Relaxed structures: amorphous Si77Al18Y5 oxynitride with 46% N

A learned potential made each cell by melting and quenching, and DFT then relaxed it at 0 K.

A cell of the glass, with its volume free (Al7N27O31Si29Y2), relaxed in r2SCAN+rVV10:
96
Lattice="10.4711 0 0 0 10.4711 0 0 0 10.4711" pbc="T T T"
Si 7.759 6.044 0.136
Al 0.437 6.164 0.272
Si 5.277 4.741 0.441
N 2.341 0.342 0.481
N 4.706 6.375 0.592
O 0.772 4.548 0.831
O 0.118 9.458 0.926
Si 7.563 9.94 1.246
N 2.706 2.803 1.297
N 10.2 2.045 1.414
Si 0.995 3.193 1.574
O 8.436 8.541 1.644
N 7.529 5.893 1.809
N 6.157 9.132 1.779
Si 2.813 1.167 1.917
N 0.172 6.952 1.882
O 4.345 0.605 1.979
N 5.425 4.056 1.97
Si 3.993 6.83 2.088
O 3.53 8.405 2.053
Si 10.054 8.456 2.098
O 8.056 0.592 2.333
Al 7.027 7.561 2.42
Si 4.684 9.549 2.401
Al 3.696 3.965 2.626
O 2.976 5.656 2.565
Si 9.023 1.861 2.655
Si 6.933 4.546 2.74
N 8.011 3.22 3.049
O 1.108 3.488 3.242
O 5.218 6.946 3.242
N 2.222 1.129 3.55
Y 0.673 5.689 3.551
N 9.957 9.06 3.685
O 4.534 9.658 4.061
N 9.81 1.825 4.185
O 7.374 7.682 4.186
Si 1.021 2.142 4.313
O 3.691 3.673 4.308
O 6.685 5.18 4.251
Si 8.747 3.162 4.628
Si 5.942 6.596 4.761
Al 8.387 9.067 4.755
Al 3.06 0.113 4.892
N 9.439 4.643 4.977
N 1.255 7.208 5.047
Si 0.58 8.756 4.955
Si 5.479 9.645 5.516
O 1.636 9.827 5.465
N 7.087 10.251 5.453
O 7.802 2.516 5.801
Si 3.753 4.246 5.803
O 1.303 2.504 5.895
N 5.504 7.962 5.892
N 4.891 5.593 5.977
O 9.717 8.871 6.091
N 4.334 0.223 6.234
N 2.203 4.913 6.355
Si 7.431 1.099 6.513
Si 9.14 5.078 6.532
Si 1.788 6.595 6.524
O 8.701 6.665 6.704
N 4.228 3.061 6.901
Si 4.629 6.986 6.961
Si 1.333 3.641 7.167
Si 9.654 7.787 7.339
Si 4.573 1.47 7.363
N 3.052 7.348 7.397
O 8.597 0.566 7.517
O 6.244 1.569 7.546
N 10.322 4.38 7.588
O 7.961 4.556 7.636
O 0.595 7.083 7.597
Y 5.841 4.223 7.922
O 5.357 6.561 8.399
O 1.854 3.069 8.593
O 9.128 8.641 8.604
N 3.961 1.165 8.947
Si 9.186 4.377 8.862
Si 8.85 10.208 8.866
Si 2.601 7.883 8.976
N 1.87 9.413 8.97
O 10.303 0.527 9.387
O 8.791 3.006 9.547
N 4.188 8.66 9.568
Si 3.355 10.208 9.588
Al 3.142 2.682 9.709
O 4.427 3.921 9.776
N 9.247 5.774 9.844
O 1.863 6.814 9.921
Si 5.336 7.432 9.851
O 6.693 4.848 10.035
O 6.968 7.453 10.113
N 7.974 0.188 10.237
Si 0.991 10.101 10.237
Al 9.243 1.634 10.404

A cell of the glass, with its volume free (Al7N27O33Si30Y2), relaxed in r2SCAN+rVV10:
99
Lattice="10.6938 0 0 0 10.6938 0 0 0 10.6938" pbc="T T T"
N 3.749 7.75 0.198
O 9.927 5.419 0.3
Si 9.162 1.538 0.483
Si 5.39 3.182 0.503
O 1.594 4.242 0.46
O 2.245 1.291 0.562
O 6.575 6.596 0.569
Al 3.746 0.417 0.723
N 5.135 1.509 0.816
Si 9.466 3.988 0.875
Al 7.559 9.641 0.889
O 4.162 4.187 0.99
N 9.368 8.788 1.03
N 7.857 0.737 1.151
N 10.355 2.567 1.551
Si 2.661 4.298 1.621
Si 1.307 1.81 1.751
N 6.563 3.23 1.813
Si 6.459 1.471 1.894
Al 3.302 7.332 1.891
O 6.248 9.346 2.022
O 2.434 5.786 2.346
Al 6.466 6.886 2.284
N 3.71 10.249 2.444
O 8.746 4.293 2.473
O 2.218 2.993 2.554
N 1.887 8.267 2.576
N 0.915 0.395 2.723
Si 9.36 8.162 2.675
O 7.94 7.507 2.815
O 10.388 6.919 2.949
N 4.793 7.511 3.038
Si 5.009 9.282 3.048
Si 2.164 9.833 3.106
Si 7.063 4.099 3.167
Al 9.722 3.049 3.299
N 6.286 1.015 3.523
N 6.275 5.492 3.493
Si 1.233 6.999 3.465
O 9.111 1.418 3.642
Si 10.326 0.209 3.848
N 9.42 9.457 3.89
Si 5.025 6.275 4.323
O 0.185 3.387 4.439
Si 7.582 1.448 4.459
O 3.804 5.262 4.626
N 7.461 3.216 4.681
O 5.093 9.552 4.707
O 2.155 9.764 4.741
N 1.524 6.752 5.022
Y 4.465 1.064 5.172
Si 1.456 2.986 5.277
O 0.08 0.461 5.367
N 2.302 1.626 5.371
O 7.328 8.563 5.441
Si 8.579 9.559 5.436
Si 2.586 5.725 5.693
N 7.941 0.498 5.836
N 5.253 7.057 5.84
Si 5.795 8.641 5.927
Si 1.692 0.114 5.955
N 1.938 4.208 6.197
Si 6.758 3.408 6.331
N 5.512 2.221 6.709
O 9.419 9.044 6.718
O 3.28 10.643 6.795
N 5.822 4.638 7.075
N 3.296 5.891 7.306
Si 5 6.125 7.291
Si 8.107 1.198 7.448
N 5.448 9.371 7.429
O 1.05 10.187 7.371
N 7.981 2.91 7.522
Si 2.437 4.463 7.798
Si 10.23 9.929 7.796
O 9.546 0.688 7.994
Si 5.096 3.296 8.034
Si 3.844 9.746 7.988
O 3.52 3.394 8.425
O 2.845 8.618 8.518
O 7.091 0.559 8.568
O 1.074 4.542 8.614
O 5.536 6.805 8.643
Si 6.131 10.013 8.896
O 8.102 5.233 9.002
Si 7.701 3.678 9.096
O 10.012 9.022 9.172
O 4.496 10.475 9.391
N 5.998 3.402 9.557
O 1.241 6.968 9.941
Y 8.409 7.037 9.948
Si 2.354 8.116 9.998
N 6.772 8.932 10.012
Al 0.821 5.332 10.098
Al 5.436 7.503 10.217
N 8.737 3.013 10.37
O 10.236 0.465 10.624
O 1.447 9.365 10.664
Si 10.522 9.55 10.677

A cell of the glass, with its volume free (Al7N29O34Si32Y2), relaxed in r2SCAN+rVV10:
104
Lattice="10.9755 0 0 0 10.9755 0 0 0 10.9755" pbc="T T T"
N 4.93 3.612 0.285
Si 0.126 0.527 0.55
Si 2.957 0.663 0.481
N 9.828 10.461 0.649
N 1.619 10.653 0.599
N 1.753 6.022 0.748
Si 3.429 6.737 0.658
N 4.398 10.899 0.799
N 2.597 2.257 0.94
Si 1.525 8.964 1.015
N 3.124 8.349 1.139
N 6.787 10.698 1.12
N 9.248 3.627 1.209
N 7.885 6.151 1.308
Si 9.29 5.204 1.364
O 0.097 1.719 1.589
Si 4.836 4.398 1.72
N 4.556 6.087 1.766
Al 8.442 10.708 1.808
Al 4.588 9.151 1.931
Si 5.574 0.471 2.053
Si 9.733 2.466 2.241
O 10.482 5.977 2.166
Si 1.093 5.661 2.331
Al 6.409 6.398 2.396
O 0.662 8.805 2.378
O 8.658 1.296 2.508
Si 2.325 2.817 2.484
O 6.147 8.25 2.466
O 1.249 4.021 2.606
O 5.768 1.899 2.745
O 6.127 4.571 2.798
O 3.695 3.725 2.852
N 8.818 9.264 2.97
N 4.774 10.4 3.247
O 2.204 1.498 3.413
Si 10.465 9.214 3.438
Si 7.414 8.548 3.609
N 1.626 6.392 3.768
N 10.177 2.836 3.865
Al 6.164 3.154 3.871
O 0.166 10.631 3.985
O 7.302 6.934 4.089
Si 1.466 0.486 4.476
Y 3.332 5.195 4.629
O 10.505 8.084 4.598
O 7.664 3.498 4.742
O 10.314 5.384 4.807
Si 0.319 6.7 4.809
O 6.983 9.561 4.846
Si 4.434 10.651 4.832
Si 8.91 2.486 4.969
Si 10.911 3.886 5.012
O 8.333 0.977 5.151
O 4.713 6.809 5.223
N 2.727 10.522 5.196
N 5.175 3.776 5.383
N 5.539 0.85 5.497
O 1.551 3.964 5.523
Si 7.106 0.025 5.611
O 1.026 1.5 5.613
Y 6.574 5.654 5.83
O 4.606 9.426 6.181
N 9.917 3.104 6.286
Si 5.295 2.399 6.38
O 0.618 6.758 6.416
Si 4.507 7.721 6.575
Si 2.938 9.738 6.733
Si 0.013 1.931 6.789
N 2.844 8.05 7.043
Al 2.488 3.5 7.137
O 7.383 10.722 7.182
N 3.931 2.294 7.393
O 6.666 2.321 7.358
N 2.939 5.331 7.364
Si 1.818 6.703 7.437
N 10.657 0.49 7.51
N 5.637 7.089 7.615
O 1.188 2.516 7.88
N 2.783 10.775 8.071
Si 6.975 0.952 8.224
Al 1.284 0.798 8.529
Si 4.041 0.948 8.456
Si 9.739 0.296 8.865
N 5.569 0.485 9.045
O 8.337 1.064 9.137
Si 2.964 5.501 9.117
N 1.399 6.33 9.07
O 9.767 9.682 9.092
Si 5.58 7.219 9.326
O 2.742 3.965 9.619
O 7.011 6.435 9.717
O 0.064 0.97 9.893
O 3.219 1.477 9.861
N 4.079 6.469 9.978
O 5.62 8.674 10.066
Si 0.562 6.612 10.527
O 9.851 6.023 10.629
Si 9.899 9.129 10.618
Al 5.791 10.356 10.566
Si 3.514 3.052 10.713
O 8.529 8.306 10.748
Si 8.189 6.751 10.767
N 0.4 8.279 10.823

A cell of the glass, with its volume free (Al7N27O31Si29Y2), relaxed in r2SCAN+rVV10:
96
Lattice="10.2743 0 0 0 10.2743 0 0 0 10.2743" pbc="T T T"
Si 3.318 2.971 0.056
Si 3.141 6.146 0.158
O 8.679 6.544 0.239
Si 0.552 2.144 0.38
Si 0.058 7.162 0.56
N 1.426 5.994 0.7
O 6.457 7.962 0.664
N 4.243 9.783 0.742
N 0.416 0.413 0.805
Si 5.028 8.386 1.276
N 4.125 6.936 1.394
Al 6.498 3.033 1.64
N 3.436 2.498 1.692
N 0.548 3.324 1.684
Al 4.427 0.977 1.887
N 6.197 1.28 1.857
O 8.123 3.783 1.852
O 8.23 9.789 1.852
Si 1.368 4.886 2.031
N 10.128 8.051 2.048
Si 9.847 9.826 2.04
Si 6.866 10.254 2.57
Si 9.488 3.784 2.686
O 5.46 3.871 2.767
N 2.97 4.962 2.774
O 5.587 9.008 2.764
N 10.191 5.35 2.895
Si 3.917 3.527 2.968
Si 4.029 6.363 3.029
Si 9.698 6.923 3.319
O 10.091 0.248 3.551
O 3.981 0.669 3.568
O 5.5 6.195 3.811
O 8.131 6.766 3.819
O 3.371 7.564 3.872
O 9.221 2.823 3.967
O 7.248 0.191 4.117
Al 3.904 9.181 4.084
O 0.507 7.334 4.533
Si 10.04 1.566 4.564
O 3.733 2.911 4.566
Si 6.896 6.016 4.648
O 2.262 9.894 4.572
Si 2.842 1.197 4.735
N 1.387 2.132 4.827
O 7.072 4.428 5.08
O 1.793 4.922 5.123
Si 6.494 0.355 5.509
O 5.025 9.64 5.481
Si 0.819 6.127 5.606
O 9.641 5.351 5.747
Si 1.723 3.49 5.866
O 9.46 1.053 5.982
N 6.123 1.94 6.014
Y 0.715 9.417 6.04
N 6.863 6.741 6.237
Al 4.427 2.732 6.361
Si 6.891 3.414 6.401
N 3.359 1.093 6.492
N 7.3 9.627 6.554
N 9.493 7.911 6.813
Si 7.832 8.05 6.888
N 2.823 8.751 6.918
Si 4.065 9.842 6.878
O 0.492 3.413 6.974
O 2.857 3.35 7.034
O 4.26 6.467 6.963
Si 9.507 4.434 7.062
N 1.434 6.556 7.14
N 5.547 4.182 7.317
Si 5.754 5.963 7.294
N 8.276 3.36 7.387
Si 2.959 7.234 7.556
Al 9.152 1.624 7.908
O 0.5 0.626 8.03
Al 2.153 1.683 8.044
Si 0.041 7.095 8.018
N 5.14 9.935 8.248
Si 6.892 9.873 8.203
O 9.601 5.552 8.309
N 7.481 8.295 8.577
O 7.787 0.813 8.693
O 2.598 0.079 9.03
N 6.302 5.964 8.966
O 3.176 7.181 9.182
Si 5.47 4.437 9.27
N 0.365 8.052 9.417
Si 4.151 0.218 9.518
O 4.294 1.877 9.481
Al 0.926 9.839 9.487
O 9.562 2.438 9.616
N 1.837 2.576 9.649
Si 7.243 7.191 9.782
Y 8.409 4.241 9.888
N 3.845 4.602 9.916
N 6.432 3.501 10.172

A cell of the glass, with its volume free (Al7N27O33Si30Y2), relaxed in r2SCAN+rVV10:
99
Lattice="10.582 0 0 0 10.582 0 0 0 10.582" pbc="T T T"
Si 6.019 2.886 0.142
Si 9.787 7.068 0.093
N 8.119 10.491 0.149
N 7.615 3.713 0.291
O 2.133 2.786 0.416
O 3.08 5.548 0.474
N 10.148 8.651 0.494
O 6.821 6.14 0.675
Al 6.811 9.342 0.784
Si 9.541 10.151 0.968
N 0.283 0.887 1.147
N 2.723 9.535 1.312
Si 7.932 5.054 1.408
N 9.472 5.945 1.397
O 5.459 2.489 1.629
N 5.418 10.128 1.794
Si 3.001 6.249 1.909
O 1.445 6.832 1.866
N 4.378 7.31 2.027
Si 4.095 8.991 2.046
Al 2.027 0.391 2.118
Al 6.155 6.756 2.274
N 7.194 8.312 2.32
Si 5.093 1.13 2.407
Si 0.051 6.399 2.643
N 9.054 10.22 2.656
O 3.531 1.143 2.889
N 7.12 5.259 2.865
Si 10.151 0.883 3.105
O 3.067 5.243 3.187
Si 8.558 8.694 3.319
N 10.065 7.837 3.435
Al 6.263 9.627 3.616
N 0.99 10.555 3.621
O 6.201 0.955 3.72
N 9.635 2.301 3.671
O 0.488 5.242 3.698
O 4.447 9.171 3.908
O 2.111 8.075 4.005
Si 0.701 8.91 4.066
O 2.005 3.009 4.162
Si 1.924 4.581 4.161
Si 7.019 4.859 4.497
O 6.087 3.51 4.588
N 7.587 8.904 4.768
Si 3.313 8.553 4.984
Si 9.231 2.897 5.138
Y 2.85 1.351 5.199
Si 6.282 1.994 5.158
N 6.245 6.246 5.203
N 8.539 4.52 5.288
O 2.236 5.114 5.707
O 0.251 8.932 5.673
O 4.933 1.465 5.815
Si 7.281 7.584 5.806
N 7.864 2.006 5.924
N 2.67 9.696 6.069
N 3.793 7.553 6.211
O 10.376 3.192 6.321
N 8.668 6.895 6.447
O 0.777 0.821 6.471
Si 5.119 6.563 6.48
Si 9.122 5.285 6.739
Al 10.066 7.849 6.872
O 2.545 2.839 7.024
Si 2.92 4.418 6.983
Si 1.085 9.92 6.99
N 6.219 7.817 7.123
N 4.457 5.102 7.244
O 0.234 6.182 7.29
Al 0.834 2.273 7.393
Si 7.854 2.804 7.444
Si 3.248 8.786 7.48
O 6.31 3.26 7.654
O 10.575 9.063 7.993
N 8.75 4.253 8.062
O 6.976 10.299 8.194
O 2.171 9.924 8.317
Si 5.492 4.417 8.424
O 2.411 7.472 8.373
Si 6.054 8.963 8.354
O 4.479 9.299 8.374
O 2.146 4.795 8.524
Si 1.348 6.241 8.498
O 6.439 5.689 8.75
N 8.46 1.94 8.792
O 0.774 1.719 9.03
Si 7.496 0.698 9.4
Si 8.815 3.422 9.624
O 8.636 6.802 9.557
N 4.834 3.754 9.832
Si 7.014 6.788 9.757
O 0.601 6.598 9.875
N 6.352 8.303 9.897
O 6.158 1.454 9.975
Y 1.58 8.849 10.138
Al 3.102 4.043 10.288
O 10.192 3.434 10.491
Si 0.687 2.19 10.563

A cell of the glass, with its volume free (Al7N27O31Si29Y2), relaxed in r2SCAN+rVV10:
96
Lattice="10.5903 0 0 0 10.5903 0 0 0 10.5903" pbc="T T T"
N 6.785 0.17 0.086
Si 3.977 7.836 0.449
N 4.309 1.358 0.617
Al 0.068 1.706 0.881
N 9.196 2.817 0.999
Y 3.148 3.411 1.042
O 7.571 4.592 1.245
N 2.89 8.999 1.243
O 8.497 9.531 1.174
O 5.122 6.977 1.251
Si 8.91 8.009 1.262
Si 7.144 10.297 1.7
N 0.713 0.116 1.818
N 10.474 7.873 1.941
Si 1.192 9.058 1.999
O 1.31 2.506 2.099
Si 8.834 4.033 2.193
Si 4.778 0.982 2.285
O 9.838 5.283 2.282
O 7.781 7.476 2.299
N 5.531 10.036 2.369
N 4.161 4.706 2.591
Si 4.9 6.231 2.674
O 7.845 0.648 2.808
Si 1.582 1.09 2.937
N 5.586 2.316 3.026
Al 3.869 9.205 2.995
N 3.294 0.807 3.123
Si 10.292 6.574 3.134
O 3.915 7.353 3.359
O 1.84 8.849 3.5
Al 7.285 1.999 3.642
O 6.242 6.081 3.602
N 8.462 3.424 3.727
Si 4.944 3.729 3.662
O 1.149 6.228 3.664
Si 7.398 7.246 3.889
Al 2.345 7.301 4.215
N 9.011 6.901 4.429
N 1.458 0.901 4.68
N 3.949 9.543 4.845
Si 3.178 0.458 4.883
N 6.714 8.382 4.964
N 5.009 3.98 5.278
Si 8.714 3.29 5.394
O 9.429 0.311 5.52
O 7.27 2.196 5.493
Si 5.284 8.99 5.695
Si 0.189 1.12 5.785
O 2.165 3.958 5.775
O 10.46 5.42 5.834
O 2.63 6.895 5.804
N 10.257 2.768 5.936
Si 9.665 6.798 6.042
N 3.866 1.357 6.121
Si 6.309 3.487 6.202
O 10.423 8.235 6.218
Si 0.692 4.131 6.344
Y 8.151 9.489 6.303
O 6.029 10.394 6.428
N 7.824 4.301 6.493
Al 3.49 3.127 6.572
O 4.724 8.065 6.947
Si 5.138 1.062 7.187
Si 3.231 7.392 7.17
O 0.821 0.391 7.262
N 5.392 2.882 7.532
Al 0.666 9.092 7.547
N 8.688 6.738 7.579
O 0.459 4.403 7.944
O 2.169 8.37 7.88
Si 7.972 5.186 7.967
O 3.331 5.982 8.023
N 2.423 2.611 8.099
O 6.392 5.24 8.425
O 9.801 9.072 8.542
Si 1.629 1.193 8.606
O 7.264 8.86 8.619
N 5.346 0.534 8.759
Si 8.673 7.958 8.866
Si 1.213 3.458 9.005
Si 5.619 3.903 9
O 8.647 4.427 9.261
O 2.298 10.548 9.329
Si 3.159 5.458 9.526
Si 6.091 9.695 9.479
N 0.598 2.031 9.725
N 4.304 4.318 9.903
N 6.613 2.875 9.963
N 4.725 8.891 9.993
O 1.808 4.567 10.074
Si 5.775 1.426 10.2
O 8.735 7.342 10.351
O 2.948 6.719 10.493
Al 3.515 10.265 10.502
Si 8.045 3.606 10.575
